Relaxed structures: Pca21 HfO2(210) on R-3m B6O(01-12)

1 cell of HfO2(210) on 2 of B6O(01-12), with [001] along [01-1-1]; the film is strained by +1.8% and −5.0% in the plane and +1.6% along its normal. The learned potential PET-MAD placed the film on the substrate, for up to three pairs of terminations. DFT then relaxed up to 6 Å on each side of the interface, with the rest of the substrate held and the rest of the film rigid, and the same atoms of each slab alone.

The interface (120 B, 32 Hf and 84 O atoms), relaxed in r2SCAN+rVV10:
236
Lattice="5.1304 0 0 0 10.7454 0 0 0 50.4" pbc="T T F"
B 0.871 2.69 6.633
B 0.871 8.063 6.633
B 2.248 1.88 6.895
B 2.247 3.498 6.9
B 2.248 7.252 6.895
B 2.247 8.871 6.9
O 0.12 0.002 7.206
O 0.12 5.375 7.206
B 0.741 1.202 7.559
B 0.742 4.173 7.56
B 0.741 6.574 7.559
B 0.742 9.546 7.56
B 3.31 2.689 7.995
B 4.955 2.688 8.027
B 3.31 8.062 7.995
B 4.955 8.061 8.027
B 2.32 1.252 8.495
B 2.316 4.124 8.499
B 2.32 6.624 8.495
B 2.316 9.496 8.499
O 2.938 0 8.951
O 2.938 5.373 8.951
B 0.782 1.811 9.261
B 0.781 3.564 9.263
B 0.782 7.183 9.261
B 0.781 8.937 9.263
B 2.293 2.687 9.511
B 2.293 8.06 9.511
B 3.664 0.001 10.243
B 3.664 5.373 10.243
B 0.052 0.896 10.473
B 0.05 4.478 10.475
B 0.052 6.269 10.473
B 0.05 9.851 10.475
O 2.999 2.687 10.826
O 2.999 8.059 10.826
B 3.636 1.412 11.266
B 3.636 3.961 11.266
B 3.636 6.784 11.266
B 3.636 9.334 11.266
B 0.977 0 11.704
B 2.665 0 11.736
B 0.977 5.373 11.704
B 2.665 5.373 11.736
B 0.006 1.412 12.174
B 0.006 3.961 12.174
B 0.006 6.784 12.174
B 0.006 9.334 12.174
O 0.632 2.686 12.623
O 0.632 8.059 12.623
B 3.597 0.89 12.964
B 3.597 4.483 12.964
B 3.597 6.263 12.964
B 3.597 9.855 12.964
B 5.115 0 13.214
B 5.115 5.373 13.214
B 1.341 2.686 13.932
B 1.341 8.059 13.932
B 2.858 1.796 14.182
B 2.858 3.576 14.182
B 2.858 7.169 14.182
B 2.858 8.949 14.182
O 0.693 0 14.523
O 0.693 5.373 14.523
B 1.319 1.275 14.972
B 1.319 4.098 14.972
B 1.319 6.647 14.972
B 1.319 9.471 14.972
B 0.348 2.686 15.443
B 3.791 2.686 15.41
B 0.348 8.059 15.443
B 3.791 8.059 15.41
B 2.819 1.275 15.88
B 2.819 4.098 15.88
B 2.819 6.647 15.88
B 2.819 9.471 15.88
O 3.445 0 16.329
O 3.445 5.373 16.329
B 1.28 1.796 16.67
B 1.28 3.576 16.67
B 1.28 7.169 16.67
B 1.28 8.949 16.67
B 2.797 2.686 16.92
B 2.797 8.059 16.92
B 4.154 0 17.639
B 4.154 5.373 17.639
B 0.541 0.89 17.888
B 0.541 4.483 17.888
B 0.541 6.263 17.888
B 0.541 9.855 17.888
O 3.507 2.686 18.229
O 3.507 8.059 18.229
B 4.132 1.412 18.678
B 4.132 3.961 18.678
B 4.132 6.784 18.678
B 4.132 9.334 18.678
B 1.473 0 19.116
B 3.161 0 19.149
B 1.473 5.373 19.116
B 3.161 5.373 19.149
B 0.502 1.412 19.586
B 0.502 3.961 19.586
B 0.502 6.784 19.586
B 0.502 9.334 19.586
O 1.136 2.682 20.024
O 1.139 8.055 20.021
B 4.086 0.889 20.394
B 4.094 4.473 20.382
B 4.096 6.261 20.383
B 4.102 9.853 20.365
B 0.478 0.003 20.625
B 0.48 5.375 20.616
B 1.818 2.676 21.343
B 1.846 8.058 21.328
B 3.331 1.777 21.647
B 3.348 3.562 21.608
B 3.372 7.176 21.613
B 3.381 8.958 21.586
O 1.171 -0.001 21.938
O 1.198 5.38 21.91
B 1.801 4.096 22.349
B 1.824 9.464 22.341
B 1.773 1.277 22.404
B 1.829 6.639 22.37
B 0.795 2.7 22.845
B 0.845 8.055 22.828
B 4.306 8.077 22.844
B 4.24 2.685 22.889
B 3.273 4.125 23.3
B 3.357 6.637 23.319
B 3.32 9.497 23.266
B 3.265 1.272 23.382
O 3.957 5.361 23.762
O 3.712 0.004 23.947
B 1.702 3.659 24.008
B 1.799 7.211 24.036
B 1.804 8.949 23.954
B 1.724 1.887 24.096
B 3.295 8.095 24.336
B 3.216 2.771 24.422
O 1.218 1.124 25.247
O 1.292 6.503 25.233
Hf 0.162 4.89 25.371
O 3.779 2.863 25.809
O 3.616 8.262 25.775
Hf 2.369 10.22 25.761
O 1.083 3.495 26.503
O 1.203 8.817 26.577
O 3.602 5.439 26.67
O 4.1 0.056 26.868
Hf 0.12 1.78 26.906
Hf 2.374 7.13 26.988
Hf 2.662 3.994 27.701
O 1.343 0.29 27.773
O 1.183 5.506 27.816
Hf 0.017 9.381 28.119
O 3.895 7.618 28.538
O 3.907 2.386 28.574
O 1.332 7.754 28.692
O 1.303 2.632 28.796
O 3.41 9.948 29.18
Hf 2.552 0.997 29.27
O 3.466 5.007 29.407
Hf 0.085 6.189 29.407
O 0.803 9.603 30.119
Hf 2.648 8.355 30.2
Hf 0.02 2.823 30.476
O 0.84 4.628 30.542
O 1.343 1.225 30.895
O 3.901 1.11 30.973
O 1.339 6.947 31.048
O 3.93 6.868 31.174
O 3.348 3.426 31.447
Hf 2.614 5.271 31.496
O 3.303 9.408 31.807
Hf 0.065 10.444 31.798
Hf 2.631 1.841 32.574
O 0.738 2.874 32.566
Hf 0.049 7.014 32.876
O 0.779 8.86 32.925
O 1.363 5.415 33.199
O 3.901 5.336 33.327
O 1.339 0.428 33.402
O 3.93 0.349 33.528
O 3.348 7.653 33.801
Hf 2.614 9.498 33.85
O 3.303 2.889 34.16
Hf 0.065 3.925 34.151
Hf 2.631 6.068 34.928
O 0.738 7.101 34.92
Hf 0.049 0.495 35.23
O 0.779 2.341 35.279
O 1.363 9.642 35.553
O 3.901 9.563 35.68
O 1.339 4.655 35.755
O 3.93 4.575 35.882
O 3.348 1.134 36.154
Hf 2.614 2.979 36.204
O 3.303 7.116 36.514
Hf 0.065 8.152 36.505
O 0.738 0.582 37.274
Hf 2.631 10.294 37.282
Hf 0.049 4.722 37.584
O 0.779 6.568 37.633
O 1.363 3.123 37.907
O 3.901 3.044 38.034
O 1.339 8.882 38.109
O 3.93 8.802 38.236
O 3.402 5.359 38.578
Hf 2.622 7.177 38.57
O 3.268 0.518 38.901
Hf 5.109 1.574 38.859
Hf 2.578 3.716 39.596
O 0.847 4.888 39.65
O 0.773 0.024 39.921
Hf 0.119 8.916 39.874
O 1.443 7.414 40.292
O 1.235 2.356 40.39
O 3.969 7.315 40.445
O 3.784 2.195 40.566
Hf 2.348 0.705 41.1
O 3.756 9.763 41.182
O 3.59 4.562 41.273
Hf 0.2 5.926 41.331
O 1.196 9.347 41.947
Hf 2.801 8.003 42.158
Hf 4.83 2.651 42.279
O 1.011 4.219 42.345
O 0.976 1.153 42.693
O 3.542 1.029 42.78
O 1.494 6.621 42.782
O 4.033 6.452 42.898
Hf 4.794 10.259 42.905
Hf 2.761 4.932 43.067
O 3.6 8.965 43.72
O 3.84 3.502 43.803

The strained slab of Pca21 HfO2(210) alone (32 Hf and 64 O atoms), relaxed in r2SCAN+rVV10:
96
Lattice="5.1304 0 0 0 10.7454 0 0 0 32" pbc="T T F"
O 1.263 6.475 6.739
O 1.015 1.016 6.827
Hf 0.169 5.049 7.451
O 1.441 3.537 7.632
Hf 2.197 10.456 7.631
O 4.031 3.36 7.76
O 0.941 8.945 7.766
O 3.507 8.82 7.865
O 3.56 5.768 8.205
Hf 2.231 7.32 8.274
Hf 0.21 1.981 8.376
O 3.73 0.633 8.592
Hf 2.737 4.06 9.202
O 0.993 5.427 9.257
O 1.161 0.217 9.358
Hf 4.882 9.282 9.441
O 1.193 7.792 9.991
O 1.38 2.672 10.079
O 3.982 2.569 10.244
O 3.775 7.622 10.159
O 3.3 9.96 10.62
Hf 2.654 1.071 10.66
O 3.377 5.096 10.893
Hf 5.119 6.263 10.94
O 0.669 9.466 11.65
Hf 2.52 8.402 11.68
Hf 0.02 2.81 11.964
O 0.803 4.62 11.965
O 1.332 1.215 12.272
O 3.868 1.092 12.436
O 1.306 6.929 12.511
O 3.897 6.85 12.637
O 3.315 3.408 12.91
Hf 2.581 5.254 12.96
O 3.27 9.39 13.27
Hf 0.032 10.426 13.261
Hf 2.598 1.823 14.038
O 0.705 2.857 14.03
Hf 0.016 6.997 14.339
O 0.746 8.842 14.388
O 1.33 5.398 14.662
O 3.868 5.319 14.79
O 1.306 0.41 14.865
O 3.897 0.331 14.991
O 3.315 7.635 15.264
Hf 2.581 9.48 15.313
O 3.27 2.872 15.624
Hf 0.032 3.908 15.615
Hf 2.598 6.05 16.392
O 0.705 7.083 16.383
Hf 0.016 0.478 16.693
O 0.746 2.323 16.742
O 1.33 9.624 17.016
O 3.868 9.545 17.144
O 1.306 4.637 17.219
O 3.897 4.558 17.345
O 3.315 1.116 17.618
Hf 2.581 2.962 17.667
O 3.27 7.098 17.978
Hf 0.032 8.134 17.969
O 0.705 0.564 18.737
Hf 2.598 10.276 18.746
Hf 0.016 4.704 19.047
O 0.746 6.55 19.096
O 1.33 3.106 19.37
O 3.868 3.027 19.498
O 1.306 8.864 19.573
O 3.897 8.784 19.699
O 3.369 5.342 20.042
Hf 2.589 7.159 20.033
Hf 5.076 1.556 20.323
O 3.235 0.501 20.364
Hf 2.545 3.698 21.059
O 0.814 4.87 21.113
Hf 0.086 8.899 21.338
O 0.74 0.006 21.384
O 1.41 7.397 21.755
O 1.202 2.338 21.854
O 3.936 7.297 21.909
O 3.751 2.177 22.029
Hf 2.315 0.687 22.563
O 3.723 9.745 22.646
O 3.557 4.544 22.736
Hf 0.167 5.908 22.794
O 1.163 9.329 23.41
Hf 2.768 7.985 23.621
Hf 4.797 2.633 23.742
O 0.978 4.202 23.808
O 3.509 1.011 24.243
O 0.943 1.135 24.157
O 1.461 6.603 24.246
O 4 6.435 24.361
Hf 4.761 10.241 24.369
Hf 2.728 4.914 24.53
O 3.567 8.947 25.183
O 3.807 3.484 25.266
